Relaxed crystal structures

BaSi2 (P6/mmm), relaxed in r2SCAN:
{"group": "P6/mmm", "cell": {"a": 4.13, "c": 5.113}, "sites": [["Ba", "1a", 0, 0, 0], ["Si", "2d", "1/3", "2/3", 0.5]]}

BaGaSi (P6/mmm), relaxed in r2SCAN:
{"group": "P6/mmm", "cell": {"a": 4.287, "c": 10.23}, "sites": [["Ba", "2e", 0, 0, 0.2431], ["Si", "2c", "1/3", "2/3", 0], ["Ga", "2d", "1/3", "2/3", 0.5]]}

BaSrSi4 (P6/mmm), relaxed in r2SCAN:
{"group": "P6/mmm", "cell": {"a": 4.105, "c": 9.802}, "sites": [["Ba", "1a", 0, 0, 0], ["Sr", "1b", 0, 0, 0.5], ["Si", "4h", "1/3", "2/3", 0.2602]]}

BaPt3B2 (P6/mmm), relaxed in PBE:
{"group": "P6/mmm", "cell": {"a": 5.695, "c": 3.272}, "sites": [["Ba", "1a", 0, 0, 0], ["B", "2c", "1/3", "2/3", 0], ["Pt", "3g", 0.5, 0, 0.5]]}

BaIr3Ga2 (P6/mmm), relaxed in r2SCAN:
{"group": "P6/mmm", "cell": {"a": 5.741, "c": 3.86}, "sites": [["Ba", "1a", 0, 0, 0], ["Ga", "2c", "1/3", "2/3", 0], ["Ir", "3g", 0.5, 0, 0.5]]}

BaIr3Zn2 (P6/mmm), relaxed in PBE:
{"group": "P6/mmm", "cell": {"a": 5.581, "c": 4.118}, "sites": [["Ba", "1a", 0, 0, 0], ["Zn", "2c", "1/3", "2/3", 0], ["Ir", "3g", 0.5, 0, 0.5]]}

BaRh3Zn2 (P6/mmm), relaxed in r2SCAN:
{"group": "P6/mmm", "cell": {"a": 5.63, "c": 3.95}, "sites": [["Ba", "1a", 0, 0, 0], ["Zn", "2c", "1/3", "2/3", 0], ["Rh", "3g", 0.5, 0, 0.5]]}

BaRh3Cd2 (P6/mmm), relaxed in r2SCAN:
{"group": "P6/mmm", "cell": {"a": 5.736, "c": 4.318}, "sites": [["Ba", "1a", 0, 0, 0], ["Cd", "2c", "1/3", "2/3", 0], ["Rh", "3g", 0.5, 0, 0.5]]}

BaRh3Be2 (P6/mmm), relaxed in PBE:
{"group": "P6/mmm", "cell": {"a": 5.771, "c": 3.243}, "sites": [["Ba", "1a", 0, 0, 0], ["Be", "2c", "1/3", "2/3", 0], ["Rh", "3g", 0.5, 0, 0.5]]}

BaRh3Ga2 (P6/mmm), relaxed in r2SCAN:
{"group": "P6/mmm", "cell": {"a": 5.811, "c": 3.755}, "sites": [["Ba", "1a", 0, 0, 0], ["Ga", "2c", "1/3", "2/3", 0], ["Rh", "3g", 0.5, 0, 0.5]]}
